Relaxed crystal structures

RbPb2Ta3O10 (P4/mmm), relaxed in r2SCAN+rVV10:
{"group": "P4/mmm", "cell": {"a": 3.932, "c": 15.212}, "sites": [["Rb", "1a", 0, 0, 0], ["Pb", "2g", 0, 0, 0.3526], ["Ta", "1d", 0.5, 0.5, 0.5], ["Ta", "2h", 0.5, 0.5, 0.2127], ["O", "2e", 0, 0.5, 0.5], ["O", "2h", 0.5, 0.5, 0.0964], ["O", "2h", 0.5, 0.5, 0.3699], ["O", "4i", 0, 0.5, 0.2378]]}

RbCa2Ta3O10 (P4/mmm), relaxed in r2SCAN+rVV10:
{"group": "P4/mmm", "cell": {"a": 3.892, "c": 15.01}, "sites": [["Rb", "1a", 0, 0, 0], ["Ca", "2g", 0, 0, 0.3499], ["Ta", "1d", 0.5, 0.5, 0.5], ["Ta", "2h", 0.5, 0.5, 0.2178], ["O", "2e", 0, 0.5, 0.5], ["O", "2h", 0.5, 0.5, 0.0994], ["O", "2h", 0.5, 0.5, 0.3703], ["O", "4i", 0, 0.5, 0.2465]]}

Ta3Sb2O10F (R3), relaxed in r2SCAN+rVV10:
{"group": "R3", "cell": {"a": 6.421, "c": 20.092}, "sites": [["Ta", "9b", 0.3479, 0.0201, 0], ["O", "9b", 0.7594, 0.9914, 0.0004], ["O", "3a", "2/3", "1/3", 0.0007], ["F", "3a", "1/3", "2/3", 0.0028], ["O", "9b", 0.4339, 0.0401, 0.0936], ["O", "9b", 0.4294, 0.0376, 0.9082], ["Sb", "3a", "2/3", "1/3", 0.1433], ["Sb", "3a", "2/3", "1/3", 0.8566]]}

Ta3Sb2O10F (P1), relaxed in r2SCAN+rVV10:
{"group": "P1", "cell": {"a": 6.377, "b": 6.258, "c": 7.768, "alpha": 90.28, "beta": 65.63, "gamma": 120.03}, "sites": [["Ta", "1a", 0.36, 0, 0], ["Ta", "1a", 0.0432, 0.3912, -0.0018], ["Ta", "1a", 0.6534, 0.6065, -0.0017], ["F", "1a", 0.8191, -0.0174, -0.0025], ["O", "1a", 0.0213, 0.7251, -0.0014], ["O", "1a", 0.2755, 0.2606, -0.0007], ["O", "1a", 0.689, 0.3067, 0.0003], ["O", "1a", 0.3747, 0.6803, 0.0064], ["O", "1a", 0.2554, 0.9351, 0.2765], ["O", "1a", 0.7901, 0.2601, 0.2758], ["O", "1a", 0.4625, 0.4665, 0.2792], ["O", "1a", 0.6205, 0.1134, 0.7273], ["O", "1a", 0.1603, 0.4459, 0.7242], ["O", "1a", 0.8303, 0.6522, 0.7216], ["Sb", "1a", 0.4047, 0.1678, 0.4278], ["Sb", "1a", 0.9732, 0.4504, 0.5704]]}

NaCa2Ta3O10 (I-4m2), relaxed in r2SCAN+rVV10:
{"group": "I-4m2", "cell": {"a": 3.898, "c": 28.995}, "sites": [["Na", "2c", 0, 0.5, 0.25], ["Ca", "4e", 0, 0, 0.4223], ["Ta", "2a", 0, 0, 0], ["Ta", "4e", 0, 0, 0.1457], ["O", "4e", 0, 0, 0.0671], ["O", "4e", 0, 0, 0.207], ["O", "4f", 0, 0.5, 0.0002], ["O", "4f", 0, 0.5, 0.1313], ["O", "4f", 0, 0.5, 0.8695]]}

NaBa2Ta3O10 (I-4m2), relaxed in r2SCAN+rVV10:
{"group": "I-4m2", "cell": {"a": 3.953, "c": 30.057}, "sites": [["Na", "2c", 0, 0.5, 0.25], ["Ba", "4e", 0, 0, 0.4248], ["Ta", "2a", 0, 0, 0], ["Ta", "4e", 0, 0, 0.1516], ["O", "4e", 0, 0, 0.0655], ["O", "4e", 0, 0, 0.2103], ["O", "4f", 0, 0.5, 0.0001], ["O", "4f", 0, 0.5, 0.1389], ["O", "4f", 0, 0.5, 0.862]]}

Ta3As2O10F (C2), relaxed in r2SCAN+rVV10:
{"group": "C2", "cell": {"a": 10.825, "b": 6.279, "c": 6.825, "beta": 90.71}, "sites": [["Ta", "2a", 0, 0.36, 0], ["Ta", "4c", 0.1952, 0.8413, 0.0023], ["F", "2a", 0, 0.8041, 0], ["O", "4c", 0.1297, 0.14, -0.0005], ["O", "4c", 0.1594, 0.5254, 0.9467], ["O", "4c", 0.0332, 0.4332, 0.2694], ["O", "4c", 0.1875, 0.7605, 0.2738], ["O", "4c", 0.2753, 0.3612, 0.2759], ["As", "4c", 0.1659, 0.5178, 0.4094]]}

Ta3As2O10F (C2), relaxed in PBEsol:
{"group": "C2", "cell": {"a": 10.818, "b": 6.294, "c": 6.943, "beta": 90.76}, "sites": [["Ta", "2a", 0, 0.36, 0], ["Ta", "4c", 0.1956, 0.8415, 0.0023], ["F", "2a", 0, 0.8068, 0], ["O", "4c", 0.1302, 0.1406, -0.0004], ["O", "4c", 0.1591, 0.5261, 0.9494], ["O", "4c", 0.0321, 0.4342, 0.2653], ["O", "4c", 0.1889, 0.7615, 0.2699], ["O", "4c", 0.2759, 0.3587, 0.2719], ["As", "4c", 0.1663, 0.5177, 0.4029]]}

Ba2CuTa3O10 (P4/mmm), relaxed in r2SCAN+rVV10:
{"group": "P4/mmm", "cell": {"a": 3.952, "c": 16.119}, "sites": [["Ba", "2g", 0, 0, 0.3605], ["Cu", "1c", 0.5, 0.5, 0], ["Ta", "1d", 0.5, 0.5, 0.5], ["Ta", "2h", 0.5, 0.5, 0.2199], ["O", "2e", 0, 0.5, 0.5], ["O", "2h", 0.5, 0.5, 0.11], ["O", "2h", 0.5, 0.5, 0.3778], ["O", "4i", 0, 0.5, 0.2443]]}

Ba2AgTa3O10 (C2/m), relaxed in r2SCAN+rVV10:
{"group": "C2/m", "cell": {"a": 5.59, "b": 5.573, "c": 15.382, "beta": 103.42}, "sites": [["Ag", "2c", 0, 0, 0.5], ["Ba", "4i", 0.5968, 0, 0.1512], ["Ta", "2a", 0, 0, 0], ["Ta", "4i", 0.1953, 0, 0.3046], ["O", "4e", 0.25, 0.25, 0], ["O", "4i", 0.084, 0, 0.1317], ["O", "4i", 0.2662, 0, 0.423], ["O", "8j", 0.4281, 0.2497, 0.2779]]}

KBa2Ta3O10 (Amm2), relaxed in r2SCAN+rVV10:
{"group": "Amm2", "cell": {"a": 3.951, "b": 3.955, "c": 30.753}, "sites": [["K", "2b", 0.5, 0, 0.7339], ["Ba", "2b", 0.5, 0, 0.5716], ["Ba", "2b", 0.5, 0, 0.4242], ["Ta", "2a", 0, 0, -0.001], ["Ta", "2a", 0, 0, 0.1459], ["Ta", "2a", 0, 0, 0.8488], ["O", "2a", 0, 0, 0.0638], ["O", "2a", 0, 0, 0.9358], ["O", "2a", 0, 0, 0.2034], ["O", "2a", 0, 0, 0.7919], ["O", "2b", 0.5, 0, -0.0002], ["O", "2a", 0, 0, 0.4998], ["O", "2b", 0.5, 0, 0.1343], ["O", "2b", 0.5, 0, 0.8628], ["O", "2a", 0, 0, 0.6343], ["O", "2a", 0, 0, 0.363]]}

Ta3As2O10F (R3), relaxed in r2SCAN+rVV10:
{"group": "R3", "cell": {"a": 6.358, "c": 19.832}, "sites": [["Ta", "9b", 0.0162, 0.3442, 0], ["As", "3a", 0, 0, 0.1362], ["As", "3a", 0, 0, 0.8638], ["O", "3a", "1/3", "2/3", -0.0018], ["O", "9b", 0.4278, 0.3331, 0.0001], ["O", "9b", 0.0478, 0.2715, 0.092], ["O", "9b", 0.0451, 0.269, 0.9073], ["F", "3a", 0, 0, -0.0002]]}

Ta3As2O10F (C2), relaxed in r2SCAN+rVV10:
{"group": "C2", "cell": {"a": 10.826, "b": 6.271, "c": 7.515, "beta": 119.44}, "sites": [["Ta", "2a", 0, 0.36, 0], ["Ta", "4c", 0.1963, 0.8398, 0.0028], ["F", "2a", 0, 0.8019, 0], ["O", "4c", 0.1289, 0.1381, -0.0007], ["O", "4c", 0.1413, 0.5241, 0.9455], ["O", "4c", 0.1264, 0.4346, 0.2808], ["O", "4c", 0.2843, 0.7587, 0.2859], ["O", "4c", 0.3697, 0.358, 0.2871], ["As", "4c", 0.3076, 0.5159, 0.4249]]}
